Relaxed structures: Fm-3m Co(100) on Fm-3m TaN(100)

8 cells of Co(100) on 5 of TaN(100), with [010] along [01-3]; the film is strained by −0.9% and −0.9% in the plane and +1.0% along its normal. The learned potential PET-MAD placed the film on the substrate, for up to three pairs of terminations. DFT then relaxed up to 6 Å on each side of the interface, with the rest of the substrate held and the rest of the film rigid, and the same atoms of each slab alone.

The interface (56 Co, 30 N and 30 Ta atoms), relaxed in r2SCAN+rVV10:
116
Lattice="3.1032 6.2063 0 -6.2063 3.1032 0 0 0 38.4" pbc="T T F"
N -3.381 3.003 7.01
N -0.277 3.003 7.01
N -3.381 6.106 7.01
N -0.277 6.106 7.01
N 2.826 6.106 7.01
Ta -1.831 1.448 7.372
Ta -4.934 4.551 7.372
Ta -1.831 4.551 7.372
Ta 1.272 4.551 7.372
Ta -1.831 7.654 7.372
Ta -3.341 3.025 9.297
Ta -0.238 3.025 9.297
Ta -3.341 6.128 9.297
Ta -0.238 6.128 9.297
Ta 2.865 6.128 9.297
N -1.789 1.476 9.548
N -4.892 4.58 9.548
N -1.789 4.58 9.548
N 1.314 4.58 9.548
N -1.789 7.683 9.548
N -3.404 3.011 11.552
N -0.301 3.011 11.552
N -3.404 6.114 11.552
N -0.301 6.114 11.552
N 2.802 6.114 11.552
Ta -1.844 1.462 11.763
Ta -4.947 4.565 11.763
Ta -1.844 4.565 11.763
Ta 1.259 4.565 11.763
Ta -1.844 7.668 11.763
Ta -0.12 3.175 13.746
Ta -3.196 6.056 13.694
N -1.697 1.461 13.835
Ta -3.089 9.207 13.765
N -1.81 4.471 13.919
N 1.583 4.588 13.915
N -1.64 7.508 13.88
N -4.859 4.713 13.982
Ta -3.406 3.009 14.062
Ta -0.142 5.961 14.086
Ta -1.817 1.448 16.008
Ta 1.286 4.583 16.023
N -3.263 6.102 15.972
Ta -1.668 7.692 16.042
N -0.158 2.97 16.111
Ta -4.787 4.434 16.07
Ta -1.709 4.571 16.081
N 2.914 6.098 16.102
N -3.219 3.021 16.36
N -0.208 6.118 16.371
N 1.439 4.519 18.13
N -4.797 4.626 18.147
N -1.761 4.598 18.171
N -1.788 7.636 18.152
N -1.682 1.459 18.274
Ta -0.184 3.053 18.649
Ta -3.321 2.967 18.672
Ta -0.121 6.068 18.674
Ta 2.972 6.137 18.657
Ta -3.269 6.123 18.767
Co -1.728 1.513 20.575
Co -4.855 3.078 20.848
Co 2.15 5.342 20.849
Co -1.009 6.94 20.842
Co 0.634 2.317 20.855
Co -2.534 3.883 20.853
Co -0.19 4.615 20.853
Co -3.288 6.167 21.022
Co -0.226 0.732 22.564
Co -3.257 2.301 22.561
Co -0.958 3.033 22.57
Co 0.576 6.208 22.559
Co -2.506 7.754 22.65
Co 1.334 3.853 22.656
Co -4.074 4.591 22.655
Co -1.71 5.389 22.651
Co -1.742 1.516 24.354
Co 0.574 2.284 24.365
Co -4.843 3.067 24.368
Co -2.51 3.831 24.365
Co -0.189 4.62 24.369
Co 2.132 5.409 24.363
Co -3.292 6.171 24.367
Co -0.952 6.952 24.364
Co -0.189 0.741 26.152
Co -3.292 2.292 26.152
Co -0.965 3.068 26.152
Co 1.363 3.844 26.152
Co -4.068 4.62 26.152
Co -1.741 5.395 26.152
Co 0.587 6.171 26.152
Co -2.516 7.723 26.152
Co -1.741 1.516 27.921
Co 0.587 2.292 27.921
Co -4.844 3.068 27.921
Co -2.516 3.844 27.921
Co -0.189 4.62 27.921
Co 2.138 5.395 27.921
Co -3.292 6.171 27.921
Co -0.965 6.947 27.921
Co -0.189 0.741 29.69
Co -3.292 2.292 29.69
Co -0.965 3.068 29.69
Co 1.363 3.844 29.69
Co -4.068 4.62 29.69
Co -1.741 5.395 29.69
Co 0.587 6.171 29.69
Co -2.516 7.723 29.69
Co -1.741 1.516 31.46
Co 0.587 2.292 31.46
Co -4.844 3.068 31.46
Co -2.516 3.844 31.46
Co -0.189 4.62 31.46
Co 2.138 5.395 31.46
Co -3.292 6.171 31.46
Co -0.965 6.947 31.46

The slab of Fm-3m TaN(100) alone (30 N and 30 Ta atoms), relaxed in r2SCAN+rVV10:
60
Lattice="3.1032 6.2063 0 -6.2063 3.1032 0 0 0 25.6" pbc="T T F"
N -3.381 3.003 7.03
N -0.277 3.003 7.03
N -3.381 6.106 7.03
N -0.277 6.106 7.03
N 2.826 6.106 7.03
Ta -1.831 1.448 7.391
Ta -4.934 4.551 7.391
Ta -1.831 4.551 7.391
Ta 1.272 4.551 7.391
Ta -1.831 7.654 7.391
Ta -3.341 3.025 9.317
Ta -0.238 3.025 9.317
Ta -3.341 6.128 9.317
Ta -0.238 6.128 9.317
Ta 2.865 6.128 9.317
N -1.789 1.476 9.568
N -4.892 4.58 9.568
N -1.789 4.58 9.568
N 1.314 4.58 9.568
N -1.789 7.683 9.568
N -3.404 3.011 11.572
N -0.301 3.011 11.572
N -3.404 6.114 11.572
N -0.301 6.114 11.572
N 2.802 6.114 11.572
Ta -1.844 1.462 11.783
Ta -4.947 4.565 11.783
Ta -1.844 4.565 11.783
Ta 1.259 4.565 11.783
Ta -1.844 7.668 11.783
Ta -0.021 0.139 13.756
Ta -3.124 3.242 13.756
Ta -0.02 3.243 13.755
Ta -3.124 6.346 13.756
Ta -0.021 6.347 13.756
N -1.587 1.682 14.107
N -4.691 4.784 14.106
N -1.588 4.785 14.106
N 1.515 4.786 14.106
N -1.588 7.888 14.106
N -0.098 0.079 16.044
N -3.199 3.182 16.043
N -0.096 3.18 16.043
N -3.199 6.285 16.044
N -0.096 6.287 16.043
Ta -1.654 1.625 16.305
Ta -4.756 4.727 16.305
Ta -1.653 4.728 16.305
Ta 1.449 4.727 16.305
Ta -1.654 7.831 16.305
Ta -0.084 0.085 18.239
Ta -3.186 3.185 18.239
Ta -0.085 3.186 18.238
Ta -3.186 6.29 18.239
Ta -0.082 6.29 18.239
N -1.633 1.635 18.649
N -4.735 4.739 18.645
N -1.633 4.738 18.647
N 1.47 4.737 18.646
N -1.633 7.841 18.647

The strained slab of Fm-3m Co(100) alone (56 Co atoms), relaxed in r2SCAN+rVV10:
56
Lattice="3.1032 6.2063 0 -6.2063 3.1032 0 0 0 24" pbc="T T F"
Co -1.796 1.51 6.729
Co 0.531 2.285 6.729
Co -4.9 3.061 6.729
Co -2.572 3.837 6.729
Co -0.245 4.613 6.729
Co 2.083 5.389 6.729
Co -3.348 6.164 6.729
Co -1.021 6.94 6.729
Co -0.245 0.734 8.45
Co -3.348 2.285 8.45
Co -1.021 3.061 8.45
Co 1.307 3.837 8.45
Co -4.124 4.613 8.45
Co -1.796 5.388 8.45
Co 0.531 6.164 8.45
Co -2.572 7.716 8.45
Co -1.796 1.51 10.219
Co 0.531 2.285 10.219
Co -4.9 3.061 10.219
Co -2.572 3.837 10.219
Co -0.245 4.613 10.219
Co 2.083 5.389 10.219
Co -3.348 6.164 10.219
Co -1.021 6.94 10.219
Co -0.245 0.734 12
Co -3.348 2.285 12
Co -1.021 3.061 12
Co 1.307 3.837 12
Co -4.124 4.613 12
Co -1.796 5.388 12
Co 0.531 6.164 12
Co -2.572 7.716 12
Co -1.796 1.51 13.769
Co 0.531 2.285 13.769
Co -4.9 3.061 13.769
Co -2.572 3.837 13.769
Co -0.245 4.613 13.769
Co 2.083 5.389 13.769
Co -3.348 6.164 13.769
Co -1.021 6.94 13.769
Co -0.245 0.734 15.538
Co -3.348 2.285 15.538
Co -1.021 3.061 15.538
Co 1.307 3.837 15.538
Co -4.124 4.613 15.538
Co -1.796 5.388 15.538
Co 0.531 6.164 15.538
Co -2.572 7.716 15.538
Co -1.796 1.51 17.308
Co 0.531 2.285 17.308
Co -4.9 3.061 17.308
Co -2.572 3.837 17.308
Co -0.245 4.613 17.308
Co 2.083 5.389 17.308
Co -3.348 6.164 17.308
Co -1.021 6.94 17.308
